Relaxed surfaces of CdAgVO4 (Pnma)

Miller indices refer to the conventional cell with roughly a = 9.8 Å, b = 7.0 Å, c = 5.4 Å. A slab's termination, or an adsorbate's site, needn't be the most stable one. Unless it was free, the lattice is the bulk crystal's, which may come from another functional.

A (101) slab (12 Ag, 12 Cd, 48 O and 12 V atoms), relaxed in r2SCAN:
84
Lattice="6.9876 0 0 0 11.2539 0 0 0 30.4611" pbc="T T F"
O 1.747 9.105 7.463
O 0.34 2.576 8.12
O 3.154 2.576 8.12
Ag 5.241 2.593 8.204
Ag 5.241 7.786 8.798
V 1.747 8.492 8.93
V 1.747 2.8 9.002
O 0.326 7.499 9.199
O 3.168 7.499 9.199
O 1.747 4.446 9.657
O 1.747 9.884 10.113
O 1.747 1.534 10.273
Cd 0.142 5.709 10.514
Cd 3.351 5.709 10.514
Cd 0.044 0.038 10.552
Cd 3.45 0.038 10.552
O 5.241 9.687 10.844
O 5.241 1.359 10.852
O 5.241 6.719 11.304
O 3.888 3.757 11.495
O 6.594 3.757 11.495
V 5.241 2.818 11.871
V 5.241 8.376 11.996
O 1.747 6.251 12.095
Ag 1.747 8.72 12.12
Ag 1.747 3.026 12.18
O 0.376 0.057 12.779
O 3.117 0.057 12.779
O 3.881 8.48 12.991
O 6.601 8.48 12.991
Ag 5.241 5.584 13.449
Ag 5.241 0.011 13.567
O 5.241 2.497 13.583
V 1.747 0.238 13.746
V 1.747 5.84 13.788
O 0.375 4.924 14.15
O 3.118 4.924 14.15
O 1.747 1.914 14.313
O 1.747 7.241 14.852
O 1.747 10.239 14.953
Cd 0 2.992 15.231
Cd 3.494 2.992 15.231
Cd 0 8.619 15.231
Cd 3.494 8.619 15.231
O 5.241 6.999 15.508
O 5.241 9.998 15.609
O 5.241 4.071 16.148
O 3.869 1.061 16.311
O 6.612 1.061 16.311
V 5.241 0.145 16.673
V 5.241 5.747 16.715
O 1.747 3.488 16.878
Ag 1.747 5.973 16.894
Ag 1.747 0.401 17.012
O 0.387 8.758 17.47
O 3.107 8.758 17.47
O 3.87 5.928 17.682
O 6.611 5.928 17.682
Ag 5.241 2.959 18.281
Ag 5.241 8.519 18.341
O 5.241 10.988 18.366
V 1.747 8.863 18.465
V 1.747 3.167 18.59
O 0.394 2.228 18.966
O 3.1 2.228 18.966
O 1.747 10.519 19.157
O 1.747 4.626 19.609
O 1.747 7.551 19.617
Cd 3.636 0.276 19.947
Cd 6.845 0.276 19.947
Cd 3.538 5.946 19.909
Cd 6.944 5.946 19.909
O 5.241 4.451 20.188
O 5.241 7.355 20.348
O 5.241 1.538 20.804
O 3.82 9.74 21.262
O 6.662 9.74 21.262
V 5.241 3.184 21.46
V 5.241 8.747 21.531
Ag 1.747 9.453 21.663
Ag 1.747 3.392 22.257
O 3.834 3.409 22.341
O 6.647 3.409 22.341
O 5.241 8.133 22.998

A (110) slab (8 Ag, 8 Cd, 32 O and 8 V atoms), relaxed in r2SCAN:
56
Lattice="5.4451 0 0 0 12.0759 0 0 0 26.8634" pbc="T T F"
O 0.527 11.231 7.273
O 4.368 3.319 8.689
O 5.181 5.997 8.67
V 5.433 11.558 8.74
O 3.764 12.03 8.702
Ag 2.792 5.606 8.869
Cd 2.756 1.875 9.139
O 0.901 0.782 9.456
V 5.317 4.445 9.498
Cd 0.036 7.93 9.49
O 1.529 3.904 9.726
Ag 2.558 10.456 9.697
O 0.263 10.037 9.77
O 2.215 7.557 9.97
O 4.615 4.69 11.028
Ag 0.015 1.759 11.29
O 3.056 1.819 11.434
O 4.446 8.04 11.536
V 2.757 7.662 11.598
O 3.582 11.194 11.79
Cd 2.727 3.966 11.971
Cd 0.058 10.133 12.056
O 1.907 8.901 12.353
V 2.801 0.441 12.493
O 2.413 6.183 12.478
Ag 0.055 6.105 12.633
O 1.136 12.072 12.781
O 0.838 3.229 12.899
O 3.56 0.787 13.965
O 3.859 4.02 14.082
Ag 2.777 9.987 14.231
V 0.078 3.575 14.371
O 5.136 9.909 14.385
O 4.63 7.191 14.51
Cd 2.781 5.959 14.807
Cd 0.004 0.05 14.892
O 0.859 4.898 15.074
O 1.724 8.052 15.327
V 0.034 8.431 15.266
O 0.333 2.198 15.43
Ag 2.738 2.257 15.573
O 1.892 11.402 15.835
O 4.938 8.535 16.893
O 4.252 0.112 17.137
O 2.985 6.056 17.093
Ag 5.28 5.636 17.167
O 3.624 3.234 17.408
Cd 2.758 8.162 17.373
V 2.595 11.647 17.366
Cd 0.033 2.141 17.725
Ag 0.069 10.486 17.994
V 2.71 4.534 18.123
O 1.646 0.697 18.174
O 1.042 4.063 18.161
O 2.459 10.095 18.194
O 3.25 4.861 19.59

A (001) slab (8 Ag, 8 Cd, 32 O and 8 V atoms), relaxed in r2SCAN:
56
Lattice="6.9876 0 0 0 9.8489 0 0 0 25.9292" pbc="T T F"
O 1.747 6.241 7.41
O 3.873 3.629 8.091
O 6.608 3.629 8.091
Ag 1.747 3.845 8.105
O 5.241 1.212 8.607
V 5.241 3.02 8.827
Ag 5.241 5.973 8.91
V 1.747 6.838 8.917
O 1.747 8.694 8.892
Cd 3.594 9.749 9.123
Cd 6.888 9.749 9.123
O 0.346 6.292 9.755
O 3.148 6.292 9.755
O 5.241 8.47 9.954
O 5.241 3.647 10.492
O 0.371 1.205 10.809
O 3.123 1.205 10.809
O 1.747 3.535 11.394
Cd 0.005 4.903 11.521
Cd 3.489 4.903 11.521
V 1.747 1.804 11.594
Ag 1.747 8.386 11.629
Ag 5.241 1.548 11.672
V 5.241 8.036 11.661
O 5.241 6.3 11.935
O 3.882 8.698 12.408
O 6.599 8.698 12.408
O 1.747 6.172 12.694
O 1.747 1.248 13.235
O 3.882 3.773 13.521
O 6.599 3.773 13.521
O 5.241 1.376 13.994
V 5.241 3.111 14.268
Ag 1.747 3.461 14.3
Ag 5.241 6.473 14.257
V 1.747 6.729 14.335
Cd 0.005 9.828 14.408
Cd 3.489 9.828 14.408
O 1.747 8.459 14.535
O 0.371 6.129 15.12
O 3.123 6.129 15.12
O 5.241 8.572 15.437
O 5.241 3.546 15.975
O 0.346 1.368 16.175
O 3.148 1.368 16.175
Cd 3.594 4.825 16.806
Cd 6.888 4.825 16.806
Ag 5.241 1.049 17.019
V 1.747 1.914 17.012
O 1.747 3.77 17.037
V 5.241 7.945 17.102
O 5.241 6.136 17.322
O 3.873 8.553 17.838
O 6.608 8.553 17.838
Ag 1.747 8.77 17.824
O 1.747 1.317 18.519

A (121) slab (16 Ag, 16 Cd, 64 O and 16 V atoms), relaxed in r2SCAN:
112
Lattice="11.2539 0 0 -5.2692 11.8178 0 0 0 27.7831" pbc="T T F"
Ag -0.258 7.76 7.856
O 1.156 11.104 7.928
O 0.217 5.749 8.206
O -1.122 9.562 8.501
O 6.995 9.152 8.756
O 0.412 0.078 8.929
O 4.272 9.853 8.905
V 0.275 10.457 9.112
O 4.602 6.515 9.291
O 6.071 4.138 9.392
Ag 3.105 4.67 9.385
V 5.89 10.261 9.363
Cd -2.611 8.105 9.684
Cd 3.198 8.154 9.826
Ag -2.654 11.562 9.827
Cd -0.091 1.901 9.887
Cd 5.528 2.127 9.888
V 0.227 5.651 9.878
O 1.298 9.333 9.974
Ag 3.052 11.333 10.142
V 5.737 5.607 10.197
O -0.242 11.816 10.17
O 3.412 2.684 10.31
O 0.161 3.983 10.313
O 1.777 6.301 10.417
O -1.099 6.575 10.567
O 7.163 6.579 10.63
O 5.903 10.174 11.073
O 9.556 1.17 11.286
O -2.435 9.681 11.273
O 1.365 1.334 11.519
O 8.678 3.794 11.607
O 6.726 1.796 11.719
O 4.943 5.216 11.653
Ag 0.392 8.357 11.841
V 2.769 2.278 11.859
V 8.398 2.226 12.088
O 3.586 8.203 12.11
Ag 6.099 8.152 12.151
Cd 8.569 5.894 12.273
O 2.308 10.696 12.345
Cd 2.96 5.961 12.441
Cd 0.376 11.774 12.521
Cd 6.007 11.727 12.633
O 3.857 1.29 12.698
Ag -0.032 3.651 12.712
O 2.445 3.678 12.831
V -2.343 9.521 12.945
Ag 5.577 3.452 13.043
V 3.229 9.548 13.175
O 1.003 6.661 13.277
O -2.566 7.879 13.325
O -0.684 9.972 13.347
O -3.576 10.469 13.729
O 8.558 2.148 13.765
O 4.624 10.398 13.822
O 0.061 1.695 14.018
O -1.274 5.263 13.961
O 6.926 5.192 14.054
O 4.034 5.689 14.436
O 5.916 7.782 14.458
O 2.347 9 14.506
V 0.121 6.113 14.608
Ag 3.042 0.392 14.74
V 5.693 6.14 14.838
O 6.174 0.165 14.953
Ag 8.652 0.192 15.072
O 4.762 2.553 15.085
Cd 8.597 3.934 15.15
Cd 2.974 3.887 15.262
Cd 0.39 9.7 15.342
O 1.042 4.965 15.438
Cd 6.035 9.767 15.51
Ag -2.749 7.509 15.632
V 0.221 1.617 15.695
O -0.236 7.458 15.673
V 5.85 1.565 15.924
Ag 2.959 7.304 15.943
O 1.893 2.047 16.064
O -1.593 10.445 16.13
O 11.195 0.049 16.176
O 7.254 2.509 16.264
O -0.937 2.673 16.497
O 5.786 5.98 16.51
O 8.701 5.487 16.71
O -3.813 9.082 17.153
O 4.449 9.086 17.217
O 1.573 9.36 17.366
O 5.207 1.159 17.473
O 3.189 11.678 17.47
O 3.592 3.845 17.613
Ag 0.298 4.328 17.641
V -2.387 10.053 17.586
O 2.052 6.327 17.809
Cd 3.091 1.716 17.895
Cd 8.71 1.942 17.896
V 3.123 10.01 17.905
Ag 6.004 4.098 17.956
Cd 0.152 7.507 17.957
Cd 5.961 7.556 18.099
V 8.713 5.4 18.42
Ag 0.245 10.991 18.398
O -2.721 11.522 18.391
O -1.252 9.146 18.492
V 3.075 5.204 18.671
O 8.208 3.765 18.854
O -0.922 5.807 18.878
O 7.609 6.509 19.027
O 4.472 6.099 19.282
O 3.133 9.912 19.577
O 2.194 4.557 19.856
Ag 3.608 7.901 19.927
